Relaxed structures: Pm-3m LaSn3(100) on Fm-3m ScAs(100)

5 cells of LaSn3(100) on 8 of ScAs(100), with [02-1] along [001]; the film is strained by +2.3% and +2.3% in the plane and −2.3% along its normal. The learned potential PET-MAD placed the film on the substrate, for up to three pairs of terminations. DFT then relaxed up to 6 Å on each side of the interface, with the rest of the substrate held and the rest of the film rigid, and the same atoms of each slab alone.

The interface (40 As, 15 La, 40 Sc and 45 Sn atoms), relaxed in r2SCAN+rVV10:
140
Lattice="7.7361 7.7361 0 -7.7361 7.7361 0 0 0 40.32" pbc="T T F"
As -1.932 1.936 7.412
As 1.936 1.936 7.412
As -5.8 5.804 7.412
As -1.932 5.804 7.412
As 1.936 5.804 7.412
As 5.804 5.804 7.412
As -1.932 9.672 7.412
As 1.936 9.672 7.412
Sc -0.002 0.005 7.592
Sc -3.87 3.873 7.592
Sc -0.002 3.873 7.592
Sc 3.866 3.873 7.592
Sc -3.87 7.741 7.592
Sc -0.002 7.741 7.592
Sc 3.866 7.741 7.592
Sc -0.002 11.609 7.592
As -0.001 0.001 10.231
Sc -1.934 1.936 10.21
Sc 1.934 1.936 10.21
As -3.869 3.869 10.231
As -0.001 3.869 10.231
As 3.867 3.869 10.231
Sc -5.802 5.804 10.21
Sc -1.934 5.804 10.21
Sc 1.934 5.804 10.21
Sc 5.802 5.804 10.21
As -3.869 7.737 10.231
As -0.001 7.737 10.231
As 3.867 7.737 10.231
Sc -1.934 9.672 10.21
Sc 1.934 9.672 10.21
As -0.001 11.605 10.231
Sc 0 0 12.949
As -1.934 1.934 12.949
As 1.934 1.934 12.949
Sc -3.868 3.868 12.949
Sc 0 3.868 12.949
Sc 3.868 3.868 12.949
As -5.802 5.802 12.949
As -1.934 5.802 12.949
As 1.934 5.802 12.949
As 5.802 5.802 12.949
Sc -3.868 7.736 12.949
Sc 0 7.736 12.949
Sc 3.868 7.736 12.949
As -1.934 9.67 12.949
As 1.934 9.67 12.949
Sc 0 11.604 12.949
Sc -1.897 1.922 15.643
As 0.003 3.895 15.644
Sc -1.951 5.808 15.642
As 3.86 11.577 15.584
Sc 1.943 1.96 15.683
Sc 1.966 5.812 15.687
As -7.713 7.729 15.68
As -3.894 7.728 15.668
As -0.012 7.721 15.678
As 3.907 7.734 15.668
Sc 1.928 9.623 15.666
Sc -1.951 9.667 15.682
As -3.857 11.609 15.723
As 0.012 11.567 15.705
Sc -1.909 13.512 15.686
Sc 1.919 13.517 15.667
Sc 3.843 11.494 18.096
Sc 0 3.996 18.239
Sc -3.969 7.715 18.293
Sc -0.049 7.689 18.306
Sc 4.022 7.742 18.295
Sc -7.674 7.757 18.309
Sc 0.037 11.461 18.377
As -1.842 2.011 18.515
As 1.898 2.016 18.492
Sc 3.88 3.905 18.46
As -2.078 5.762 18.493
As 1.995 5.879 18.497
As -1.984 9.603 18.471
As -1.827 13.509 18.479
As 1.987 9.557 18.608
As 1.942 13.427 18.596
Sn -0.715 5.764 21.03
Sn -5.497 7.387 21.157
Sn 5.222 8.818 21.224
La -3.822 4.496 21.277
La 2.163 7.36 21.314
La 0.622 2.536 21.356
La -2.293 8.874 21.397
Sn 0.697 10.577 21.447
La -0.899 13.57 21.377
Sn 3.776 4.166 21.579
Sn -1.67 3.436 23.549
Sn 1.444 4.97 23.53
Sn 3.009 9.76 23.468
Sn 1.557 12.917 23.503
Sn -0.177 0.395 23.644
Sn -3.035 6.545 23.592
Sn 4.481 6.515 23.58
Sn -0.036 8.136 23.626
Sn -4.734 9.584 23.562
Sn -1.625 11.232 23.601
La 0.692 2.706 25.898
La -3.95 4.253 25.898
Sn 3.787 4.253 25.898
Sn -0.855 5.8 25.898
Sn -5.497 7.347 25.898
La 2.239 7.347 25.898
La -2.402 8.895 25.898
Sn 5.334 8.895 25.898
Sn 0.692 10.442 25.898
La -0.855 13.536 25.898
Sn -0.081 0.385 28.233
Sn -1.629 3.479 28.233
Sn 1.466 5.027 28.233
Sn -3.176 6.574 28.233
Sn 4.56 6.574 28.233
Sn -0.081 8.121 28.233
Sn -4.723 9.668 28.233
Sn 3.013 9.668 28.233
Sn -1.629 11.215 28.233
Sn 1.466 12.762 28.233
La 0.687 2.709 30.443
La -3.955 4.256 30.443
La 2.234 7.35 30.443
La -2.407 8.898 30.443
La -0.86 13.539 30.443
Sn 3.781 4.252 30.898
Sn -0.861 5.799 30.898
Sn -5.502 7.346 30.898
Sn 5.328 8.893 30.898
Sn 0.687 10.441 30.898
Sn -0.076 0.402 32.98
Sn -1.646 3.427 32.986
Sn 1.471 5.043 32.98
Sn 4.543 6.522 32.986
Sn -3.171 6.59 32.98
Sn -0.099 8.069 32.986
Sn -4.741 9.616 32.986
Sn 3.018 9.685 32.98
Sn -1.623 11.232 32.98
Sn 1.448 12.711 32.986

The strained slab of Pm-3m LaSn3(100) alone (15 La and 45 Sn atoms), relaxed in r2SCAN+rVV10:
60
Lattice="7.7361 7.7361 0 -7.7361 7.7361 0 0 0 25.6" pbc="T T F"
Sn 3.831 4.214 6.947
Sn -0.81 5.761 6.947
Sn -5.452 7.309 6.947
Sn 5.378 8.856 6.947
Sn 0.737 10.403 6.947
La 0.735 2.667 7.054
La -3.907 4.214 7.054
La 2.282 7.309 7.054
La -2.359 8.856 7.054
La -0.812 13.498 7.054
Sn -0.034 0.346 9.179
Sn -1.587 3.436 9.179
Sn 1.514 4.988 9.179
Sn -3.128 6.535 9.179
Sn 4.602 6.53 9.179
Sn -0.04 8.077 9.179
Sn -4.681 9.624 9.179
Sn 3.061 9.629 9.179
Sn -1.581 11.176 9.179
Sn 1.508 12.719 9.179
La 0.738 2.667 11.498
La -3.904 4.214 11.498
Sn 3.832 4.214 11.498
Sn -0.809 5.761 11.498
Sn -5.451 7.308 11.498
La 2.285 7.308 11.498
La -2.357 8.856 11.498
Sn 5.38 8.856 11.498
Sn 0.738 10.403 11.498
La -0.809 13.497 11.498
Sn -0.036 0.346 13.833
Sn -1.583 3.44 13.833
Sn 1.512 4.988 13.833
Sn -3.13 6.535 13.833
Sn 4.606 6.535 13.833
Sn -0.036 8.082 13.833
Sn -4.677 9.629 13.833
Sn 3.059 9.629 13.833
Sn -1.583 11.176 13.833
Sn 1.512 12.724 13.833
La 0.733 2.67 16.043
La -3.909 4.217 16.043
La 2.28 7.312 16.043
La -2.362 8.859 16.043
La -0.814 13.5 16.043
Sn 3.827 4.213 16.498
Sn -0.815 5.76 16.498
Sn -5.456 7.307 16.498
Sn 5.374 8.854 16.498
Sn 0.732 10.402 16.498
Sn -0.031 0.363 18.58
Sn -1.601 3.389 18.585
Sn 1.517 5.004 18.58
Sn 4.588 6.483 18.585
Sn -3.125 6.552 18.58
Sn -0.053 8.03 18.585
Sn -4.695 9.577 18.585
Sn 3.064 9.646 18.58
Sn -1.578 11.193 18.58
Sn 1.494 12.672 18.585

The interface (40 As, 15 La, 40 Sc and 45 Sn atoms), relaxed in r2SCAN+rVV10:
140
Lattice="7.7361 7.7361 0 -7.7361 7.7361 0 0 0 38.4" pbc="T T F"
As -1.932 1.936 6.617
As 1.936 1.936 6.617
As -5.8 5.804 6.617
As -1.932 5.804 6.617
As 1.936 5.804 6.617
As 5.804 5.804 6.617
As -1.932 9.672 6.617
As 1.936 9.672 6.617
Sc -0.002 0.005 6.797
Sc -3.87 3.873 6.797
Sc -0.002 3.873 6.797
Sc 3.866 3.873 6.797
Sc -3.87 7.741 6.797
Sc -0.002 7.741 6.797
Sc 3.866 7.741 6.797
Sc -0.002 11.609 6.797
As -0.001 0.001 9.436
Sc -1.934 1.936 9.415
Sc 1.934 1.936 9.415
As -3.869 3.869 9.436
As -0.001 3.869 9.436
As 3.867 3.869 9.436
Sc -5.802 5.804 9.415
Sc -1.934 5.804 9.415
Sc 1.934 5.804 9.415
Sc 5.802 5.804 9.415
As -3.869 7.737 9.436
As -0.001 7.737 9.436
As 3.867 7.737 9.436
Sc -1.934 9.672 9.415
Sc 1.934 9.672 9.415
As -0.001 11.605 9.436
Sc 0 0 12.154
As -1.934 1.934 12.154
As 1.934 1.934 12.154
Sc -3.868 3.868 12.154
Sc 0 3.868 12.154
Sc 3.868 3.868 12.154
As -5.802 5.802 12.154
As -1.934 5.802 12.154
As 1.934 5.802 12.154
As 5.802 5.802 12.154
Sc -3.868 7.736 12.154
Sc 0 7.736 12.154
Sc 3.868 7.736 12.154
As -1.934 9.67 12.154
As 1.934 9.67 12.154
Sc 0 11.604 12.154
Sc 1.939 1.948 14.849
As 0.002 3.863 14.874
As 3.865 3.868 14.885
Sc -1.938 5.795 14.867
Sc 1.919 5.801 14.87
As -7.732 7.733 14.866
As -3.871 7.736 14.874
As 0 7.745 14.883
As 3.864 7.73 14.878
Sc -1.931 9.672 14.882
Sc 1.947 9.675 14.862
Sc 5.811 9.659 14.868
As 0.003 11.6 14.892
As 3.869 11.6 14.872
Sc -1.938 13.526 14.877
Sc 1.926 13.534 14.867
Sc -3.838 3.868 17.529
Sc -0.008 3.868 17.544
Sc -3.846 7.722 17.53
Sc -0.009 7.719 17.542
Sc 3.863 7.745 17.539
Sc -0.008 15.451 17.512
As -1.927 5.803 17.628
As -5.779 9.656 17.619
Sc -3.849 11.611 17.551
Sc -0.014 11.629 17.559
As -1.924 1.925 17.67
As -5.787 5.798 17.685
As 1.938 5.807 17.677
As 5.779 5.814 17.652
As -1.936 9.673 17.715
As 1.92 9.68 17.661
Sn -2.111 11.723 20.217
Sn -0.878 0.957 20.335
Sn 1.858 2.52 20.277
Sn -2.425 4.258 20.337
Sn 0.782 5.332 20.288
Sn 2.554 10.332 20.292
Sn 0.662 13.59 20.254
Sn -0.601 8.708 20.399
Sn -3.628 7.187 20.51
Sn 3.776 7.278 20.531
Sn -2.88 9.447 22.642
La 3.24 4.817 22.731
Sn 6.258 6.436 22.701
La 0.17 11.103 22.706
Sn -4.487 4.918 22.805
La -1.365 6.363 22.849
La -6.038 7.981 22.811
Sn 1.704 7.983 22.811
La 4.837 9.554 22.865
Sn 0.142 3.328 22.996
Sn -0.624 1.005 25.084
Sn 2.471 2.552 25.084
Sn -2.171 4.099 25.084
Sn 0.923 5.646 25.084
Sn -3.718 7.194 25.084
Sn 4.018 7.194 25.084
Sn -0.624 8.741 25.084
Sn 2.471 10.288 25.084
Sn -2.171 11.835 25.084
Sn 0.923 13.383 25.084
Sn 0.15 3.326 27.419
Sn -4.492 4.873 27.419
La 3.244 4.873 27.419
La -1.397 6.42 27.419
Sn 6.339 6.42 27.419
La -6.039 7.967 27.419
Sn 1.697 7.967 27.419
Sn -2.945 9.514 27.419
La 4.791 9.514 27.419
La 0.15 11.062 27.419
Sn -0.622 1.014 29.711
Sn 2.466 2.557 29.711
Sn -2.176 4.105 29.711
Sn 0.925 5.656 29.711
Sn -3.716 7.203 29.711
Sn 4.013 7.199 29.711
Sn -0.628 8.746 29.711
Sn 2.473 10.297 29.711
Sn -2.169 11.845 29.711
Sn 0.919 13.388 29.711
Sn 0.145 3.326 31.898
Sn -4.497 4.873 31.898
La 3.238 4.874 31.892
La -1.403 6.421 31.892
Sn 6.334 6.42 31.898
La -6.045 7.968 31.892
Sn 1.692 7.968 31.898
Sn -2.95 9.515 31.898
La 4.785 9.515 31.892
La 0.144 11.063 31.892

The strained slab of Pm-3m LaSn3(100) alone (15 La and 45 Sn atoms), relaxed in r2SCAN+rVV10:
60
Lattice="7.7361 7.7361 0 -7.7361 7.7361 0 0 0 25.6" pbc="T T F"
Sn 2.452 2.626 6.994
Sn -2.209 4.173 6.995
Sn 0.807 5.32 7.005
Sn -3.842 6.861 7.004
Sn 3.99 7.265 6.993
Sn 6.99 8.405 7.005
Sn -0.641 8.813 6.992
Sn 2.355 9.962 7.001
Sn -2.287 11.505 7.004
Sn 0.898 13.453 6.993
Sn 0.108 3.286 9.193
Sn -4.535 4.832 9.198
Sn 6.298 6.377 9.197
Sn 1.658 7.927 9.191
Sn -2.985 9.473 9.193
La 3.234 4.902 9.506
La -1.407 6.45 9.503
La -6.05 7.999 9.504
La 4.783 9.543 9.505
La 0.139 11.09 9.506
Sn -0.656 0.985 11.771
Sn 2.439 2.532 11.771
Sn -2.203 4.08 11.771
Sn 0.892 5.627 11.771
Sn -3.75 7.174 11.771
Sn 3.986 7.174 11.771
Sn -0.656 8.721 11.771
Sn 2.439 10.268 11.771
Sn -2.203 11.816 11.771
Sn 0.892 13.363 11.771
Sn 0.118 3.306 14.106
Sn -4.524 4.853 14.106
La 3.212 4.853 14.106
La -1.429 6.4 14.106
Sn 6.307 6.4 14.106
La -6.071 7.948 14.106
Sn 1.665 7.948 14.106
Sn -2.976 9.495 14.106
La 4.76 9.495 14.106
La 0.118 11.042 14.106
Sn -0.654 0.994 16.398
Sn 2.434 2.538 16.398
Sn -2.208 4.085 16.398
Sn 0.894 5.636 16.398
Sn -3.748 7.183 16.398
Sn 3.981 7.179 16.398
Sn -0.66 8.727 16.398
Sn 2.441 10.277 16.398
Sn -2.201 11.825 16.398
Sn 0.887 13.368 16.398
Sn 0.113 3.306 18.585
Sn -4.529 4.854 18.585
La 3.206 4.854 18.579
La -1.435 6.401 18.579
Sn 6.302 6.401 18.585
La -6.077 7.949 18.579
Sn 1.66 7.948 18.585
Sn -2.981 9.495 18.585
La 4.754 9.496 18.579
La 0.112 11.043 18.579
